Relaxed structures: amorphous SiO2/HfO2 with an oxide layer of 50% Po and 50% Ra

Each slab has the added oxide between SiO2 below and HfO2 above. Learned potentials melted, quenched and relaxed it. DFT then relaxed only its middle, for up to 12 steps.

A slab (Hf24O108Po4Ra4Si24), relaxed in r2SCAN:
164
Lattice="10.5 0 0 0 10.5 0 0 0 29" pbc="T T F"
O 6.88 1.986 5.03
O 9.453 3.037 5.019
O 0.9 5.006 5.123
O 8.8 5.603 5.244
O 7.811 8.13 5.265
O 8.746 0.333 5.403
O 3.539 5.602 5.421
O 6.226 5.941 5.523
Si 8.409 1.913 5.606
Si 9.922 4.499 5.639
O 1.839 7.519 5.634
O 4.389 0.881 5.682
O 4.967 3.49 5.729
Si 2.026 5.938 5.887
Si 7.684 6.596 5.866
O 2.057 10.131 5.934
Si 5.539 1.998 5.952
Si 4.941 5.082 6.039
O 10.185 8.838 5.952
Si 8.664 9.329 6.013
Si 1.22 8.806 6.376
Si 3.386 0.126 6.723
O 8.416 2.32 7.177
O 10.035 4.465 7.268
O 3.985 9.291 7.409
O 5.978 1.661 7.498
O 1.813 5.718 7.488
O 7.998 6.759 7.481
O 8.048 9.364 7.533
O 4.933 5.23 7.643
O 3.024 1.074 7.967
O 1.264 8.725 7.998
O 1.68 3.224 8.065
Si 0.859 4.606 8.182
O 5.887 7.891 8.192
Si 7.259 2.281 8.292
Si 7.469 8.053 8.333
Si 4.512 8.521 8.71
O 6.763 3.705 8.84
Si 2.804 2.348 8.877
Si 5.276 4.342 8.932
O 4.118 3.252 9.112
O 10.247 10.489 9.287
O 7.961 1.443 9.532
O 3.752 7.285 9.487
Si 0.702 9.16 9.481
O 0.477 4.937 9.72
O 7.613 8.511 9.847
O 4.406 9.771 9.835
Si 9.441 1.095 10.168
O 2.574 1.54 10.25
O 5.367 5.28 10.226
O 10.38 7.92 10.162
O 10.252 2.502 10.282
O 1.912 9.539 10.5
Si 3.194 0.057 10.68
Si 4.412 6.477 10.742
Si 0.24 3.883 10.968
Si 7.021 8.013 11.254
O 8.023 6.729 11.433
O 5.504 7.477 11.45
O 9.416 0.531 11.694
O 1.652 3.771 11.755
O 3.353 5.844 11.762
O 9.67 4.517 12
Po 9.983 6.938 11.966
O 3.659 0.371 12.172
O 7.216 9.266 12.201
Si 2.846 4.525 12.67
O 3.987 3.374 12.851
O 10.075 8.72 12.984
Si 9.804 10.327 13.101
Po 7.149 4.861 13.278
O 6.109 0.792 13.582
Si 7.009 9.977 13.637
Hf 4.254 1.54 13.723
O 8.398 6.344 13.844
O 0.518 0.507 13.901
O 2.127 5.108 13.97
O 8.51 0.03 14.07
O 5.57 5.473 14.359
Ra 0.149 3.498 14.545
O 6.649 8.885 14.747
O 3.715 10.25 14.746
O 7.619 3.671 14.84
O 2.59 2.071 15.078
Hf 1.928 0.08 15.327
Ra 4.461 7.742 15.545
O 5.149 2.482 15.551
O 10.09 5.879 15.714
Po 8.405 7.394 15.909
Hf 5.924 4.313 16.149
O 1.724 8.819 16.3
O 7.125 6.019 16.526
Ra 7.267 0.781 16.637
Hf 3.591 2.294 16.929
Po 1.177 6.371 16.879
O 4.097 4.365 17.09
O 2.175 0.751 17.223
O 7.313 8.543 17.355
O 10.157 7.555 17.642
O 4.842 0.947 17.772
O 0.884 4.506 17.783
O 10.219 0.034 17.962
O 6.358 3.828 18.028
O 4.827 7.562 18.238
Hf 1.467 9.577 18.256
O 1.893 7.517 18.715
O 7.935 1.366 19.045
O 3.161 2.829 18.977
Hf 6.778 7.798 19.104
O 8.244 6.486 19.322
Ra 8.577 3.908 19.384
Hf 4.833 4.143 19.364
O 3.122 9.679 19.489
Hf 1.591 4.018 19.604
Hf 9.313 0.26 19.705
Hf 4.647 0.488 19.679
O 3.141 5.404 19.708
Hf 3.651 7.395 19.744
Hf 9.904 7.463 19.711
O 8.385 8.991 19.799
O 5.65 5.943 20.132
O 0.453 9.277 20.15
O 5.709 9.34 20.14
O 0.464 2.431 20.15
O 5.474 2.362 20.216
O 0.388 5.712 20.201
O 4.383 0.565 21.818
O 9.632 0.563 21.814
O 4.381 4.063 21.818
O 9.631 4.058 21.81
O 4.381 7.563 21.817
O 9.629 7.561 21.81
O 1.662 0.562 22.009
O 6.912 0.567 22.012
O 1.662 4.064 22.005
O 6.91 4.065 22.012
O 1.661 7.562 22.01
O 6.911 7.566 22.017
Hf 0.547 2.312 22.291
Hf 5.796 2.316 22.301
Hf 0.549 5.811 22.292
Hf 5.799 5.815 22.302
Hf 0.549 9.312 22.294
Hf 5.8 9.317 22.3
Hf 3.134 0.562 23.401
Hf 8.386 0.565 23.401
Hf 3.132 4.062 23.401
Hf 8.386 4.063 23.399
Hf 3.135 7.562 23.402
Hf 8.389 7.563 23.401
O 1.989 2.315 23.817
O 4.432 2.313 23.778
O 7.241 2.316 23.826
O 9.684 2.313 23.77
O 1.99 5.812 23.822
O 4.433 5.814 23.776
O 7.243 5.814 23.828
O 9.684 5.811 23.767
O 1.99 9.313 23.823
O 4.433 9.312 23.773
O 7.243 9.319 23.827
O 9.685 9.308 23.77

A slab (Hf24O108Po4Ra4Si24), relaxed in r2SCAN:
164
Lattice="10.5 0 0 0 10.5 0 0 0 30" pbc="T T F"
O 8.882 0.385 5.049
O 0.942 1.291 5.143
O 3.593 0.827 5.276
O 0.524 9.231 5.272
O 6.196 0.616 5.362
O 0.556 6.672 5.503
Si 10.387 0.167 5.629
O 7.774 2.646 5.842
O 2.601 3.229 5.784
Si 7.65 1.052 5.895
Si 2.325 1.642 5.885
O 9.667 4.363 6
O 2.803 8.039 6.008
Si 1.197 8.036 6.124
O 5.389 7.23 6.191
Si 4.857 0.524 6.26
O 7.023 5.058 6.265
Si 8.195 3.984 6.621
O 4.294 5.002 6.596
Si 0.125 5.529 6.57
Si 5.708 5.776 6.853
Si 4.173 8.086 6.869
Si 2.924 4.26 7
O 4.696 9.592 6.961
O 10.269 0.291 7.239
O 1.544 5.079 7.23
O 7.701 0.554 7.447
O 2.305 1.253 7.488
O 4.858 1.587 7.518
O 9.619 6.216 7.664
O 0.794 8.129 7.722
O 8.791 8.791 8.144
Si 8.999 10.402 8.149
O 8.339 3.732 8.218
Si 3.509 1.893 8.395
O 3.242 3.494 8.405
O 5.988 5.991 8.44
O 3.883 7.493 8.363
Si 9.894 7.629 8.4
Si 5.185 7.117 9.319
O 9.224 0.452 9.654
Si 8.835 3.908 9.709
O 6.1 8.435 9.652
O 3.428 1.201 9.83
O 10.477 3.936 9.779
O 9.954 7.328 10.008
O 8.268 5.29 10.344
O 6.732 0.417 10.431
O 8.139 2.71 10.54
O 2.001 5.761 10.535
Si 8.185 1.085 10.735
O 4.646 6.578 10.723
Si 0.948 4.597 10.927
Si 6.031 9.521 10.88
Si 3.151 0.227 11.123
Si 9.241 6.35 11.111
O 1.956 9.676 11.223
O 4.482 9.777 11.248
O 1.682 3.412 11.724
Po 2.754 7.325 11.713
O 10.347 5.397 11.866
O 8.385 7.122 12.17
O 6.706 8.998 12.227
O 8.591 0.919 12.273
O 4.354 3.63 12.278
O 3.07 1.27 12.381
Si 2.965 2.887 12.642
Po 5.588 5.373 12.679
O 3.83 6.282 13.217
O 1.323 7.498 13.277
Si 7.495 7.997 13.251
Ra 0.074 10.085 13.501
Po 7.42 2.455 13.562
O 6.407 6.958 13.902
O 2.463 3.124 14.171
O 6.222 4.195 14.295
O 8.423 8.662 14.322
O 6.631 0.94 14.597
O 9.072 2.768 14.622
Po 0.596 4.201 14.557
Si 0.969 7.017 14.84
O 10.067 6.165 14.876
O 1.96 5.743 15.225
O 1.05 8.353 15.729
O 10.055 0.323 15.941
Si 6.335 1.065 16.229
Ra 4.085 4.222 16.234
O 0.551 3.383 16.312
O 4.82 1.591 16.428
Ra 3.986 8.448 16.563
O 7.333 2.293 16.679
Ra 8.255 7.058 16.675
Hf 9.539 2.039 16.857
O 6.51 10.131 16.961
O 2.524 0.092 17.134
Hf 0.645 9.791 17.38
O 3.756 6.217 18.084
O 0.276 1.188 18.16
Hf 3.82 1.152 18.196
O 9.079 3.718 18.238
O 9.593 8.719 18.176
O 3.018 2.974 18.406
O 6.29 4.716 18.387
O 2.012 8.351 18.425
O 8.293 1.049 18.579
O 6.346 7.874 18.675
Hf 7.176 2.924 18.757
O 4.417 9.791 18.909
O 0.15 6.298 18.962
O 5.778 1.452 19.054
Hf 6.565 9.923 19.07
Hf 5.335 6.212 19.334
Hf 2.185 6.489 19.506
Hf 9.767 1 19.978
Hf 9.899 4.559 19.999
O 0.585 9.972 20.012
Hf 9.947 7.99 20.059
Hf 2.636 9.418 20.14
O 3.066 1.028 20.236
O 0.428 2.65 20.278
Hf 2.452 3.099 20.296
O 4.063 4.67 20.317
O 3.927 7.672 20.313
O 8.25 9.68 20.389
O 8.231 2.903 20.472
O 1.421 4.848 20.46
O 8.623 6.268 20.492
O 1.376 7.776 20.836
O 5.973 6.253 21.379
O 5.874 9.825 21.365
O 5.843 2.729 21.622
O 9.303 0.988 22.062
O 9.367 4.462 22.067
O 9.316 8.104 22.094
O 3.466 9.676 22.142
Hf 4.898 1.023 22.161
O 3.422 2.785 22.157
Hf 4.89 4.524 22.196
Hf 4.846 7.955 22.193
O 3.635 6.258 22.349
Hf 7.818 2.755 22.448
Hf 7.817 6.259 22.448
Hf 7.818 9.756 22.451
O 6.928 1.006 23.073
O 0.903 2.747 23.104
O 6.929 4.507 23.066
O 0.902 6.252 23.107
O 6.927 8.006 23.075
O 0.901 9.75 23.116
Hf 10.339 1.004 23.821
Hf 10.341 4.505 23.808
Hf 10.34 8.005 23.816
O 3.98 1.002 23.994
Hf 2.653 2.751 24.041
O 3.982 4.506 23.992
Hf 2.654 6.253 24.043
O 3.984 8.005 24.004
Hf 2.655 9.75 24.046
O 9.125 2.754 24.167
O 9.123 6.249 24.163
O 9.123 9.75 24.174
O 1.614 1.005 24.89
O 1.615 4.5 24.881
O 1.613 7.999 24.888

A slab (Hf24O108Po4Ra4Si24), relaxed in r2SCAN:
164
Lattice="10.5 0 0 0 10.5 0 0 0 30" pbc="T T F"
O 8.595 2.858 5.282
O 10.207 0.818 5.546
O 0.786 3.398 5.458
O 5.875 2.416 5.603
O 2.65 5.409 5.62
O 3.262 2.797 5.756
O 3.583 8.041 5.83
O 1.741 9.798 5.822
Si 10.053 2.413 5.884
O 4.184 0.282 6.042
Si 7.246 3.088 6.183
Si 2.167 3.931 6.161
O 9.866 8.601 6.24
Si 4.482 1.883 6.287
O 5.073 6.066 6.394
Si 3.532 6.531 6.434
O 7.477 7.368 6.431
Si 3.209 9.513 6.417
Si 0.245 10.005 6.356
O 7.181 4.684 6.465
Si 6.567 6.095 6.968
Si 8.673 8.107 7.264
O 10.048 2.59 7.494
O 7.49 2.323 7.592
O 2.063 4.099 7.795
O 4.572 2.184 7.876
O 0.291 10.341 7.946
O 2.935 6.519 7.954
O 3.147 9.309 8.02
O 8.343 9.506 8.059
Si 8.811 2.454 8.514
O 8.938 7.068 8.533
O 6.499 6.269 8.589
Si 2.335 5.307 8.866
Si 9.527 10.202 8.956
O 9.067 1.161 9.447
O 8.785 3.775 9.385
Si 4.655 1.905 9.484
Si 7.666 6.813 9.557
Si 3.397 9.649 9.6
O 4.5 0.317 9.656
O 0.972 5.582 9.677
O 3.55 5.093 9.884
O 6.121 2.232 10.093
O 7.19 8.21 10.23
O 9.954 9.206 10.178
O 4.045 8.41 10.448
O 3.577 2.663 10.478
O 2.136 10.184 10.511
O 7.959 5.723 10.711
Si 8.555 4.223 10.895
Si 3.492 4.142 11.189
O 7.478 0.279 11.335
Si 0.718 5.436 11.27
Si 6.747 1.77 11.533
Si 7.291 9.168 11.539
O 9.985 4.449 11.645
Si 10.137 8.486 11.633
O 0.236 6.945 11.714
O 7.83 3.043 11.754
O 2.03 4.622 11.883
O 4.766 4.479 12.103
Si 4.406 8.46 12.051
Si 1.987 10.25 12.17
O 8.643 8.599 12.308
O 5.922 8.98 12.362
O 0.664 9.329 12.53
O 4.361 6.965 12.658
O 3.31 9.451 12.742
O 5.776 1.633 12.768
O 1.671 1.157 12.858
Si 5.221 5.661 13.148
O 6.843 5.787 13.126
O 3.429 2.968 13.953
Po 8.398 4.91 14.244
Po 8.975 0.5 14.289
Hf 1.512 2.661 14.257
O 9.909 2.291 14.385
O 0.523 4.675 14.545
O 4.875 5.303 14.653
Po 5.222 2.408 14.771
O 8.741 6.609 15.219
O 7.42 1.163 15.325
Po 0.73 6.484 15.512
O 4.447 0.879 15.812
O 9.835 10.171 15.813
O 7.716 4.315 16.019
O 1.777 2.15 16.08
O 2.608 6.17 16.056
O 4.449 3.416 16.64
Hf 4.353 5.345 16.565
Ra 9.72 2.528 17.236
O 10.329 5.846 17.201
O 6.039 6.319 17.344
Ra 6.502 9.889 17.331
Hf 8.152 6.051 17.363
Hf 3.352 1.756 17.503
Ra 0.193 9.368 18.308
O 2.393 0.371 18.509
O 8.457 0.776 18.531
O 3.703 5.441 18.493
O 8.242 7.732 18.476
O 4.985 1.159 18.613
O 8.372 4.717 18.78
O 2.606 3.034 18.987
O 4.411 8.291 19.103
Hf 5.252 6.584 19.302
O 1.562 7.4 19.396
O 5.62 4.419 19.815
Ra 0.546 5.121 19.816
O 0.242 1.456 19.912
Hf 3.746 4.227 20.189
O 6.805 9.862 20.276
Hf 2.076 0.976 20.434
Hf 8.733 1.102 20.418
Hf 5.506 0.868 20.473
O 6.923 2.33 20.523
Hf 2.87 8.251 20.487
Hf 7.53 4.327 20.607
O 6.715 6.529 20.643
Hf 8.054 8.075 20.567
O 1.48 9.695 20.758
O 3.842 6.274 20.942
O 9.186 3.109 21.033
O 9.23 6.425 21.047
O 9.277 9.689 21.009
O 4.015 2.443 21.058
O 3.996 10.082 21.051
O 2.7 1.063 22.666
O 7.95 1.069 22.66
O 2.696 4.567 22.663
O 7.945 4.569 22.661
O 2.699 8.067 22.666
O 7.948 8.061 22.663
O 5.228 1.063 22.852
O 10.476 1.062 22.861
O 5.223 4.564 22.853
O 10.474 4.564 22.866
O 5.225 8.064 22.854
O 10.476 8.057 22.864
Hf 4.11 2.813 23.144
Hf 9.361 2.813 23.147
Hf 4.109 6.313 23.143
Hf 4.109 9.814 23.147
Hf 9.363 9.811 23.146
Hf 9.359 6.31 23.153
Hf 6.697 1.063 24.243
Hf 6.694 4.563 24.244
Hf 6.694 8.062 24.245
Hf 1.447 1.061 24.251
Hf 1.448 4.561 24.252
Hf 1.447 8.06 24.253
O 2.74 2.812 24.617
O 7.988 2.815 24.616
O 2.743 6.313 24.62
O 7.989 6.312 24.624
O 2.741 9.816 24.623
O 7.989 9.816 24.613
O 0.298 2.812 24.677
O 5.547 2.813 24.67
O 0.3 6.31 24.684
O 5.547 6.314 24.669
O 0.298 9.809 24.676
O 5.548 9.814 24.671

A slab (Hf24O108Po4Ra4Si24), relaxed in r2SCAN:
164
Lattice="10.5 0 0 0 10.5 0 0 0 30" pbc="T T F"
O 8.186 3.61 5.338
O 2.804 2.815 5.357
O 5.684 2.677 5.504
O 4.209 0.537 5.568
O 9.304 6.249 5.595
O 7.726 0.898 5.722
O 0.268 4.088 5.678
O 0.856 7.983 5.779
Si 4.201 2.12 5.93
Si 7.235 2.443 6.013
Si 9.264 4.665 6.011
O 8.827 8.846 6.021
O 6.186 9.282 6
O 3.549 8.567 6.087
Si 1.425 3.113 6.248
Si 9.853 7.605 6.331
Si 4.667 9.713 6.388
Si 7.643 9.903 6.414
O 0.707 1.694 6.642
Si 2.077 8.446 6.763
O 1.689 9.894 7.368
O 4.124 2.274 7.536
O 7.365 2.613 7.635
O 1.978 3.761 7.634
O 8.797 4.752 7.566
Si 0.971 0.713 7.925
O 2.145 7.383 7.996
O 10.065 7.369 7.957
O 4.688 10.034 7.977
O 7.71 10.076 8.024
Si 2.926 2.761 8.503
O 5.342 7.438 8.529
Si 7.881 3.848 8.553
O 10.11 0.345 8.688
O 6.506 4.817 8.692
O 1.993 1.491 8.932
Si 0.854 7.152 8.96
Si 4.969 8.915 9.174
Si 8.715 10.283 9.265
Si 5.915 6.149 9.391
O 3.651 3.35 9.768
O 0.715 5.844 9.909
O 8.476 3.684 10.005
O 8.748 8.849 10.013
O 3.626 8.965 10.035
O 1.085 8.331 10.068
O 4.628 5.76 10.314
O 7.134 6.75 10.269
O 6.16 9.191 10.276
O 8.193 0.835 10.393
Si 7.43 8.253 10.759
Si 3.894 4.462 10.901
Si 2.346 8.79 10.986
O 2.445 4.733 11.51
Si 0.95 5.332 11.457
Si 8.692 4.026 11.588
O 10.31 4.196 11.706
O 2.005 10.231 11.65
Si 8.733 1.155 11.893
O 10.354 1.211 11.925
O 4.929 3.718 11.904
O 2.731 7.814 12.195
O 8.235 2.629 12.315
O 7.71 8.229 12.35
O 7.874 5.125 12.398
O 10.213 9.183 12.432
Po 4.583 1.758 12.492
Si 0.714 10.474 12.6
O 0.855 6.235 12.792
O 8.172 0.152 13.036
O 2.818 2.089 13.098
Si 8.783 9.104 13.224
Si 2.112 7.069 13.546
Po 6.502 4.403 13.997
O 0.934 0.284 14.145
O 3.305 6.155 14.122
O 5.597 2.235 14.158
Ra 0.439 3.037 14.425
O 1.479 8.058 14.637
O 9.029 8.691 14.734
O 7.965 3.828 15.148
O 5.997 5.891 15.385
Po 3.322 0.762 15.795
Hf 0.331 9.412 15.768
O 2.572 2.578 15.929
O 0.926 4.847 16.24
Po 4.217 6.518 16.208
O 9.727 0.51 16.491
Ra 9.105 6.162 16.454
Ra 7.125 1.474 16.642
O 1.926 10.235 16.735
O 4.635 0.982 17.233
O 4.122 4.722 17.211
O 5.403 7.859 17.23
O 0.004 8.279 17.34
Hf 2.049 3.912 17.511
O 0.773 2.504 18.053
Hf 10.054 0.983 18.389
O 8.615 2.304 18.806
O 3.444 2.832 18.995
O 6.002 2.787 18.98
O 8.983 6.645 19.014
O 8.783 9.858 19.002
O 6.141 10.118 19.038
O 3.598 9.789 19.073
O 1.817 5.162 19.156
O 4.179 6.468 19.175
Hf 5.058 8.364 19.169
Hf 4.706 4.4 19.296
Hf 10.072 8.321 19.337
Hf 4.715 1.164 19.428
O 0.761 10.429 19.676
O 6.52 4.895 20.149
O 1.298 7.891 20.291
O 6.577 7.964 20.407
Hf 7.574 2.816 20.481
Hf 2.671 6.379 20.534
Hf 7.861 6.299 20.639
Hf 2.377 9.735 20.635
Hf 7.528 10.014 20.607
Ra 1.078 2.982 20.652
O 6.294 1.211 20.89
O 3.467 0.948 21.059
O 8.86 1.145 21.121
O 8.903 4.5 21.115
O 3.721 4.676 21.087
O 3.745 8.146 21.084
O 8.998 8.188 21.131
O 2.433 2.838 22.758
O 7.684 2.846 22.761
O 2.439 6.344 22.757
O 7.687 6.343 22.763
O 2.437 9.85 22.761
O 7.688 9.843 22.762
O 4.962 2.842 22.955
O 10.212 2.844 22.957
O 4.965 6.345 22.959
O 10.214 6.342 22.951
O 4.966 9.844 22.952
O 10.214 9.843 22.959
Hf 3.847 1.092 23.245
Hf 9.1 1.093 23.245
Hf 3.851 4.593 23.241
Hf 9.098 4.593 23.246
Hf 3.852 8.095 23.243
Hf 9.1 8.092 23.246
Hf 1.185 2.842 24.345
Hf 6.433 2.842 24.345
Hf 1.186 6.341 24.34
Hf 6.437 6.342 24.348
Hf 1.186 9.843 24.347
Hf 6.435 9.843 24.345
O 2.479 1.095 24.721
O 7.727 1.095 24.716
O 2.48 4.592 24.711
O 7.729 4.595 24.721
O 2.48 8.095 24.713
O 7.73 8.093 24.719
O 0.037 1.094 24.773
O 5.286 1.092 24.771
O 0.039 4.596 24.771
O 5.288 4.593 24.77
O 0.039 8.09 24.771
O 5.289 8.097 24.773

A slab (Hf24O108Po4Ra4Si24), relaxed in r2SCAN:
164
Lattice="10.5 0 0 0 10.5 0 0 0 30" pbc="T T F"
O 7.322 1.73 5.311
O 6.641 9.567 5.391
O 9.236 10.458 5.42
O 0.609 8.67 5.536
O 7.77 4.581 5.629
O 7.495 7.1 5.577
O 1.306 0.767 5.78
O 10.034 6.24 5.843
Si 7.697 0.242 5.863
O 2.22 6.694 6.037
O 4.83 7.526 5.979
Si 6.352 8.117 6.123
Si 0.179 10.134 6.074
O 3.028 2.708 6.25
Si 7.357 3.101 6.218
Si 8.454 5.959 6.219
O 4.219 4.967 6.339
Si 0.727 7.261 6.337
Si 3.73 6.478 6.603
O 5.844 3.1 6.835
Si 1.938 1.7 6.952
Si 4.263 3.494 7.006
O 8.655 2.882 7.146
O 7.672 0.173 7.498
O 6.643 8.289 7.706
O 0.143 10.117 7.705
O 0.671 2.4 7.753
O 8.443 6.073 7.852
O 0.541 7.594 7.937
O 2.887 0.908 8.038
O 3.634 6.554 8.201
Si 9.725 2.888 8.334
Si 7.491 9.409 8.507
O 3.903 3.24 8.598
O 8.915 8.791 8.777
Si 0.024 8.908 8.785
O 10.012 4.357 8.968
Si 3.649 1.742 9.24
O 6.141 6.354 9.335
O 5.141 1.147 9.413
Si 7.732 6.051 9.352
Si 4.535 6.656 9.567
O 9.137 2.293 9.757
O 6.926 9.86 9.934
O 4.37 8.169 10.143
O 7.777 4.609 10.169
Si 9.198 3.882 10.306
O 8.651 6.935 10.4
O 0.302 8.718 10.377
Si 5.996 0.51 10.607
O 2.754 1.579 10.568
O 3.943 5.631 10.644
Si 9.966 7.49 11.181
O 0.529 6.291 11.349
O 6.891 1.545 11.461
O 10.019 3.896 11.679
Si 4.418 8.758 11.67
O 4.989 10.294 11.65
Si 3.764 4.653 11.935
O 4.669 3.384 11.971
Po 1.982 0.366 12.138
O 2.14 4.357 12.092
Si 0.671 4.955 12.246
O 2.886 9 12.196
Po 8.729 1.143 12.348
O 5.418 7.893 12.555
O 9.537 7.965 12.654
O 7.873 9.944 13.165
O 4.106 5.578 13.294
O 2.829 1.139 13.64
O 10.358 10.332 13.556
Po 5.979 6.263 13.744
Si 9.221 9.157 13.728
O 0.232 5.185 13.767
O 8.33 2.201 13.897
Ra 5.412 2.057 14.056
Si 10.057 5.189 15.231
O 8.947 8.633 15.213
O 5.939 4.611 15.294
O 8.464 5.33 15.3
O 5.216 7.216 15.307
O 0.279 6.456 16.043
Ra 10.029 1.488 16.089
Po 3.886 5.379 16.087
O 0.172 4.046 16.181
O 4.816 1.769 16.699
Hf 7.217 4.998 16.983
Hf 9.688 7.797 16.979
Ra 5.784 9.502 16.994
O 2.685 3.859 17.106
O 0.367 9.459 17.067
O 8.034 3.177 17.259
O 1.92 1.094 17.402
O 2.734 6.397 17.512
O 7.98 6.879 17.49
O 3.111 9.22 17.502
O 5.249 5.464 17.584
Si 1.74 10.021 17.726
Hf 1.059 5.143 17.771
Hf 3.604 2.155 18.078
O 0.131 6.989 18.635
O 9.637 1.137 18.87
O 10.308 4.019 18.96
O 4.867 7.674 18.953
O 4.37 0.506 19.16
Hf 8.579 2.9 19.173
O 4.419 3.757 19.202
O 7.279 4.615 19.345
Hf 3.905 5.881 19.31
O 1.572 9.844 19.393
O 6.939 9.857 19.416
O 2.044 5.018 19.631
Hf 3.601 9.035 19.59
O 1.715 2.08 20.212
O 7.119 2.135 20.311
O 2.592 7.428 20.308
Hf 0.266 0.66 20.414
Ra 7.267 7.385 20.357
Hf 5.878 0.492 20.588
Hf 5.82 3.767 20.639
Hf 0.633 7.447 20.601
Hf 0.871 3.808 20.717
O 4.906 5.62 21.045
O 9.821 2.421 21.133
O 10.111 9.16 21.062
O 4.758 2.185 21.25
O 10.23 5.758 21.167
O 4.732 9.356 21.194
O 0.775 0.483 22.802
O 6.024 0.483 22.791
O 0.773 3.981 22.798
O 6.022 3.986 22.791
O 0.775 7.486 22.797
O 6.023 7.482 22.789
O 3.496 0.486 22.984
O 8.749 0.484 22.991
O 3.492 3.984 22.983
O 8.747 3.985 22.991
O 3.497 7.484 22.991
O 8.745 7.487 22.986
Hf 4.612 2.236 23.27
Hf 9.864 2.235 23.283
Hf 4.61 5.733 23.273
Hf 9.86 5.737 23.276
Hf 4.613 9.236 23.271
Hf 9.865 9.234 23.282
Hf 2.031 0.483 24.382
Hf 7.276 0.482 24.377
Hf 2.026 3.982 24.381
Hf 7.274 3.984 24.377
Hf 2.026 7.484 24.381
Hf 7.273 7.483 24.376
O 5.98 2.236 24.744
O 0.729 5.738 24.749
O 5.976 5.734 24.748
O 5.981 9.235 24.745
O 0.732 2.235 24.759
O 3.176 2.234 24.8
O 8.421 2.234 24.804
O 3.171 5.73 24.801
O 8.419 5.736 24.8
O 0.734 9.233 24.756
O 3.177 9.237 24.8
O 8.422 9.232 24.804

A slab (Hf24O108Po4Ra4Si24), relaxed in r2SCAN:
164
Lattice="10.5 0 0 0 10.5 0 0 0 30" pbc="T T F"
O 9.89 1.242 5.245
O 2.17 0.05 5.286
O 4.675 0.869 5.311
O 7.197 1.579 5.488
O 4.207 8.718 5.647
O 5.341 3.475 5.766
Si 0.76 0.581 5.938
Si 3.661 10.243 5.916
Si 5.706 1.906 6.031
O 4.379 6.017 6.025
O 2.787 3.875 6.128
Si 8.631 1.666 6.238
Si 4.265 4.461 6.48
Si 4.683 7.5 6.638
O 0.191 9.733 6.645
O 8.65 3.185 6.827
O 0.354 4.46 6.796
O 1.183 1.843 6.864
O 6.298 7.531 6.899
Si 1.56 3.396 7.075
O 8.454 5.859 7.202
Si 9.352 4.511 7.431
O 8.646 0.603 7.481
O 3.704 10.429 7.541
O 5.608 1.663 7.648
Si 7.62 7.162 7.786
O 8.622 8.437 7.783
Si 9.533 9.768 7.788
O 3.813 7.754 7.994
O 4.452 4.374 8.104
Si 4.726 0.668 8.571
O 2.054 3.38 8.62
O 9.582 4.357 9.027
Si 3.583 3.437 9.202
O 7.161 6.736 9.233
O 10.163 10.169 9.213
O 3.941 1.805 9.436
Si 3.373 7.54 9.544
O 5.585 10.19 9.545
O 2.401 6.284 9.857
O 2.556 8.828 10.165
O 4.739 7.139 10.319
O 0.095 2.249 10.356
Si 10.132 0.678 10.494
Si 10.061 3.805 10.462
Si 6.306 6.928 10.558
O 3.756 3.942 10.705
O 8.607 0.896 10.982
O 0.696 4.776 11.024
Si 5.856 9.732 11.106
O 6.764 8.371 11.204
Si 1.61 6.054 11.278
O 6.617 5.586 11.385
O 0.817 7.482 11.531
Si 1.557 8.947 11.497
O 0.625 10.3 11.451
O 8.882 4.029 11.56
O 4.443 9.494 11.783
O 6.728 2.894 11.896
O 6.446 0.388 12.059
Si 7.646 1.496 12.161
Si 7.415 4.39 12.189
Po 3.967 2.43 12.252
O 2.481 5.734 12.614
O 2.112 3.044 12.935
O 2.3 9.111 12.931
Si 3.815 9.609 13.297
O 4.323 3.983 13.523
O 8.303 1.552 13.578
O 3.905 0.675 13.747
Si 2.699 4.467 13.656
O 7.403 4.931 13.695
Po 5.968 6.732 14.084
O 4.63 8.647 14.302
Ra 10.3 2.786 15.045
O 7.318 7.77 15.022
O 2.109 4.661 15.093
Ra 6.588 0.111 15.291
O 5.205 5.701 15.587
O 8.628 1.511 16.469
Po 6.796 4.364 16.805
O 8.977 4.583 17.078
Ra 8.84 7.554 17.353
Ra 3.244 5.633 17.494
O 7.358 9.766 17.738
O 5.912 2.94 17.854
O 6.402 5.936 17.948
O 0.508 3.058 17.951
O 0.559 5.852 18.033
Hf 8.803 0.598 18.115
Si 10.225 4.455 18.117
O 10.316 9.781 18.104
O 7.383 1.137 19.623
O 1.93 0.896 19.748
O 9.867 4.455 19.735
O 4.708 7.704 19.69
O 1.976 7.902 19.692
O 4.73 1.055 19.795
O 9.918 1.101 19.849
O 4.671 4.481 19.789
O 7.304 7.783 19.773
Po 6.097 9.615 19.794
O 1.955 4.449 19.877
O 7.251 4.373 19.866
O 9.971 7.809 19.899
Hf 0.761 9.631 19.979
Hf 0.903 2.618 20.101
Hf 5.996 2.723 20.053
Hf 6.102 6.099 20.119
Hf 0.852 6.241 20.204
Hf 3.407 0.883 21.293
Hf 3.446 7.926 21.29
Hf 8.636 1.013 21.399
Hf 3.418 4.423 21.377
Hf 8.604 4.39 21.401
Hf 8.648 7.891 21.374
O 7.553 9.723 21.369
O 2.314 9.64 21.482
O 2.325 2.629 21.569
O 7.49 2.656 21.646
O 7.543 6.149 21.641
O 2.32 6.224 21.616
O 4.847 9.621 21.697
O 10.076 9.697 21.719
O 4.832 2.74 21.781
O 10.098 2.737 21.767
O 10.078 6.101 21.809
O 4.85 6.156 21.804
O 3.698 0.926 23.464
O 8.949 0.924 23.457
O 3.707 4.42 23.463
O 8.958 4.413 23.459
O 3.7 7.929 23.467
O 8.952 7.923 23.46
O 0.977 0.924 23.658
O 6.226 0.922 23.659
O 0.986 4.421 23.651
O 6.235 4.421 23.651
O 0.978 7.923 23.658
O 6.227 7.924 23.661
Hf 5.114 2.673 23.946
Hf 10.364 2.673 23.943
Hf 5.118 6.17 23.948
Hf 10.37 6.169 23.942
Hf 10.363 9.674 23.944
Hf 5.112 9.675 23.952
Hf 2.447 0.924 25.048
Hf 7.699 0.922 25.044
Hf 2.451 4.421 25.045
Hf 7.703 4.418 25.042
Hf 2.449 7.923 25.049
Hf 7.702 7.921 25.044
O 3.742 2.674 25.421
O 8.992 2.668 25.417
O 3.746 6.172 25.416
O 8.997 6.167 25.41
O 3.741 9.678 25.424
O 8.993 9.673 25.415
O 1.3 2.676 25.473
O 6.552 2.675 25.472
O 1.306 6.17 25.471
O 6.558 6.169 25.472
O 1.3 9.674 25.471
O 6.553 9.672 25.474
